Relaxed structures: P4/mcc TaTe4(100) on P6/mmm HfB2(11-20)

3 cells of TaTe4(100) on 7 of HfB2(11-20), with [010] along [1-101]; the film is strained by −0.3% and −1.9% in the plane and +0.5% along its normal. The learned potential PET-MAD placed the film on the substrate, for up to three pairs of terminations. DFT then relaxed up to 6 Å on each side of the interface, with the rest of the substrate held and the rest of the film rigid, and the same atoms of each slab alone.

The interface (112 B, 56 Hf, 12 Ta and 48 Te atoms), relaxed in r2SCAN+rVV10:
228
Lattice="3.4754 5.4261 0 -17.3768 10.8522 0 0 0 38.4" pbc="T T F"
Hf -3.475 2.712 7.218
Hf 0.001 2.712 7.218
Hf -10.426 8.139 7.218
Hf -6.95 8.139 7.218
Hf -3.475 8.139 7.218
Hf -13.901 13.565 7.218
Hf -10.426 13.565 7.218
B -5.211 4.552 7.295
B -1.736 4.552 7.295
B 1.74 4.552 7.295
B -8.689 6.293 7.299
B -5.214 6.293 7.299
B -1.738 6.293 7.299
B 1.737 6.293 7.299
B -15.637 9.978 7.295
B -12.162 9.978 7.295
B -8.687 9.978 7.295
B -5.211 9.978 7.295
B -15.64 11.72 7.299
B -12.164 11.72 7.299
B -8.689 11.72 7.299
Hf 0.001 -0.001 8.799
B -1.738 1.81 8.806
B -5.212 3.615 8.808
B -1.736 3.615 8.808
B 1.739 3.615 8.808
Hf -6.949 5.426 8.799
Hf -3.474 5.426 8.799
Hf 0.001 5.426 8.799
B -8.688 7.236 8.806
B -5.213 7.236 8.806
B -1.738 7.236 8.806
B -12.162 9.041 8.808
B -8.687 9.041 8.808
B -5.212 9.041 8.808
Hf -13.9 10.852 8.799
Hf -10.425 10.852 8.799
Hf -6.949 10.852 8.799
B -15.639 12.662 8.806
B -12.164 12.662 8.806
B -8.688 12.662 8.806
B -12.162 14.467 8.808
Hf -3.476 2.714 10.366
Hf 0 2.714 10.366
B -5.212 4.521 10.386
B -1.736 4.521 10.386
B 1.739 4.521 10.386
B -8.688 6.332 10.387
B -5.212 6.332 10.387
B -1.737 6.332 10.387
B 1.738 6.332 10.387
Hf -10.427 8.14 10.366
Hf -6.951 8.14 10.366
Hf -3.476 8.14 10.366
B -15.638 9.947 10.386
B -12.162 9.947 10.386
B -8.687 9.947 10.386
B -5.212 9.947 10.386
B -15.638 11.758 10.387
B -12.163 11.758 10.387
B -8.688 11.758 10.387
Hf -13.902 13.567 10.366
Hf -10.427 13.567 10.366
Hf 0 0 11.941
B -1.738 1.809 11.941
B -5.213 3.617 11.941
B -1.738 3.617 11.941
B 1.738 3.617 11.941
Hf -6.951 5.426 11.941
Hf -3.475 5.426 11.941
Hf 0 5.426 11.941
B -8.688 7.235 11.941
B -5.213 7.235 11.941
B -1.738 7.235 11.941
B -12.164 9.043 11.941
B -8.688 9.044 11.941
B -5.213 9.043 11.941
Hf -13.901 10.852 11.941
Hf -10.426 10.852 11.941
Hf -6.951 10.852 11.941
B -15.639 12.661 11.941
B -12.164 12.661 11.941
B -8.688 12.661 11.941
B -12.164 14.47 11.941
Hf -3.472 2.716 13.507
Hf 0 2.716 13.502
B -5.21 4.523 13.509
B -1.736 4.524 13.522
B 1.736 4.526 13.517
B -8.691 6.33 13.509
B -5.209 6.331 13.51
B -1.734 6.333 13.516
B 1.737 6.336 13.508
Hf -10.43 8.136 13.507
Hf -6.954 8.136 13.499
Hf -3.472 8.142 13.499
B -15.639 9.944 13.499
B -12.163 9.943 13.507
B -8.692 9.945 13.516
B -5.217 9.947 13.51
B -15.64 11.76 13.499
B -12.162 11.753 13.517
B -8.69 11.754 13.523
Hf -13.902 13.565 13.498
Hf -10.427 13.562 13.502
Hf -0.002 0.004 15.055
B -1.737 1.805 15.072
B -5.201 3.627 15.073
B -1.735 3.625 15.1
B 1.743 3.618 15.091
Hf -6.951 5.426 15.074
Hf -3.47 5.429 15.083
Hf 0.005 5.428 15.087
B -8.7 7.225 15.073
B -5.209 7.233 15.068
B -1.732 7.236 15.08
B -12.165 9.047 15.072
B -8.694 9.042 15.081
B -5.216 9.046 15.067
Hf -13.901 10.848 15.055
Hf -6.956 10.85 15.083
Hf -10.431 10.851 15.087
B -15.637 12.658 15.054
B -12.17 12.66 15.09
B -8.691 12.653 15.1
B -12.166 14.472 15.054
B 1.761 6.316 16.639
Hf -6.959 8.125 16.635
Hf -3.467 8.153 16.635
B -15.651 9.95 16.605
B -12.188 9.961 16.637
B -15.629 11.753 16.605
Hf -13.902 13.565 16.648
Hf -3.473 2.72 16.683
Hf 0.021 2.711 16.663
B -1.723 4.543 16.706
B 1.765 4.531 16.712
B -5.213 4.55 16.657
B -8.688 6.301 16.656
B -5.213 6.329 16.661
B -1.735 6.326 16.697
Hf -10.428 8.132 16.683
B -5.212 9.95 16.657
B -8.69 9.953 16.699
B -12.193 11.747 16.711
B -8.703 11.736 16.706
Hf -10.448 13.567 16.663
B -1.713 1.805 18.1
B -1.711 3.517 18.131
B -5.217 3.606 18.12
B -8.685 7.244 18.119
B -5.222 7.294 18.109
B -1.75 7.342 18.116
B -8.676 8.935 18.116
B -12.19 9.048 18.1
B -5.202 8.989 18.107
B -15.61 12.639 18.1
B -8.714 12.762 18.132
B -12.195 14.49 18.101
B 1.766 3.492 18.195
Hf -13.977 10.786 18.237
Hf -17.302 10.917 18.24
B -12.195 12.784 18.194
Hf -6.952 5.424 18.297
Hf -3.505 5.491 18.344
Hf 0.053 5.489 18.297
Hf -10.483 10.79 18.294
Hf -6.919 10.785 18.349
Te -1.705 4.262 20.222
Te -8.732 12.011 20.219
Te 2.29 4.285 20.408
Te -12.733 11.983 20.415
Te -3.386 7.779 20.524
Te -7.09 8.488 20.524
Te 0.893 1.743 21.699
Te -5.003 5.463 21.745
Te -5.471 10.793 21.748
Te -11.347 14.518 21.708
Te 0.011 6.935 21.791
Te -10.476 9.331 21.803
Ta -13.919 13.559 22.678
Ta 0.739 4.341 22.789
Ta -5.233 8.127 22.817
Ta -11.206 11.922 22.805
Ta -2.618 6.447 22.897
Ta -7.852 9.807 22.906
Te -1.955 3.725 23.589
Te 3.187 5.372 23.644
Te -8.514 12.53 23.598
Te -7.76 7.174 23.74
Te -2.706 9.081 23.736
Te -13.656 10.894 23.651
Te 1.587 2.797 24.942
Te -0.435 6.094 24.871
Te -10.033 10.162 24.881
Te -4.36 6.446 25.047
Te -6.102 9.811 25.048
Te -12.053 13.469 24.953
Te -1.429 4.55 27.162
Te 2.55 4.473 27.165
Te -3.242 8.091 27.165
Te -7.221 8.167 27.162
Te -9.034 11.708 27.165
Te -13.013 11.785 27.162
Te 0.874 1.8 28.382
Te -4.918 5.418 28.382
Te 0.251 7.225 28.379
Te -10.71 9.035 28.382
Te -5.541 10.842 28.379
Te -11.334 14.46 28.379
Ta 0.567 4.511 29.275
Ta -2.331 6.318 29.277
Ta -5.226 8.129 29.275
Ta -8.123 9.935 29.277
Ta -11.018 11.746 29.275
Ta -13.915 13.553 29.277
Te -1.992 3.657 30.374
Te 3.12 5.364 30.38
Te -7.784 7.274 30.374
Te -2.672 8.982 30.38
Te -13.576 10.891 30.374
Te -8.464 12.599 30.38
Te 1.671 3.063 31.486
Te -0.539 5.961 31.485
Te -4.122 6.68 31.486
Te -6.332 9.578 31.485
Te -9.914 10.298 31.486
Te -12.124 13.196 31.485

The strained slab of P4/mcc TaTe4(100) alone (12 Ta and 48 Te atoms), relaxed in r2SCAN+rVV10:
60
Lattice="3.4754 5.4261 0 -17.3768 10.8522 0 0 0 24" pbc="T T F"
Te 2.373 4.157 6.602
Te -1.227 4.846 6.602
Te -3.42 7.774 6.602
Te -7.019 8.464 6.602
Te -9.212 11.392 6.602
Te -12.811 12.081 6.602
Te 0.919 1.852 7.692
Te -4.873 5.469 7.692
Te 0.227 7.151 7.692
Te -10.666 9.087 7.692
Te -5.565 10.768 7.692
Te -11.357 14.385 7.692
Ta 0.573 4.502 8.796
Ta -2.324 6.311 8.797
Ta -5.219 8.119 8.796
Ta -8.116 9.928 8.797
Ta -11.012 11.736 8.796
Ta -13.908 13.546 8.797
Te -2.02 3.585 9.688
Te 3.166 5.418 9.69
Te -7.812 7.203 9.688
Te -2.626 9.035 9.69
Te -13.605 10.82 9.688
Te -8.418 12.653 9.69
Te 1.505 2.771 10.92
Te -0.357 6.233 10.919
Te -4.287 6.389 10.92
Te -6.15 9.85 10.919
Te -10.08 10.006 10.92
Te -11.942 13.467 10.919
Te -1.422 4.543 13.048
Te -7.214 8.16 13.048
Te -13.007 11.778 13.048
Te 2.557 4.466 13.051
Te -3.236 8.084 13.051
Te -9.028 11.701 13.051
Te 0.881 1.793 14.268
Te -4.912 5.411 14.268
Te 0.258 7.218 14.265
Te -10.704 9.028 14.268
Te -5.535 10.835 14.265
Te -11.327 14.453 14.265
Ta 0.573 4.504 15.162
Ta -2.324 6.311 15.163
Ta -5.219 8.122 15.162
Ta -8.116 9.928 15.163
Ta -11.011 11.739 15.162
Ta -13.909 13.546 15.163
Te -1.985 3.65 16.261
Te 3.127 5.357 16.267
Te -7.777 7.267 16.261
Te -2.665 8.975 16.267
Te -13.57 10.884 16.261
Te -8.458 12.592 16.267
Te 1.677 3.056 17.372
Te -0.533 5.954 17.371
Te -4.115 6.673 17.372
Te -6.325 9.571 17.371
Te -9.907 10.291 17.372
Te -12.117 13.189 17.371
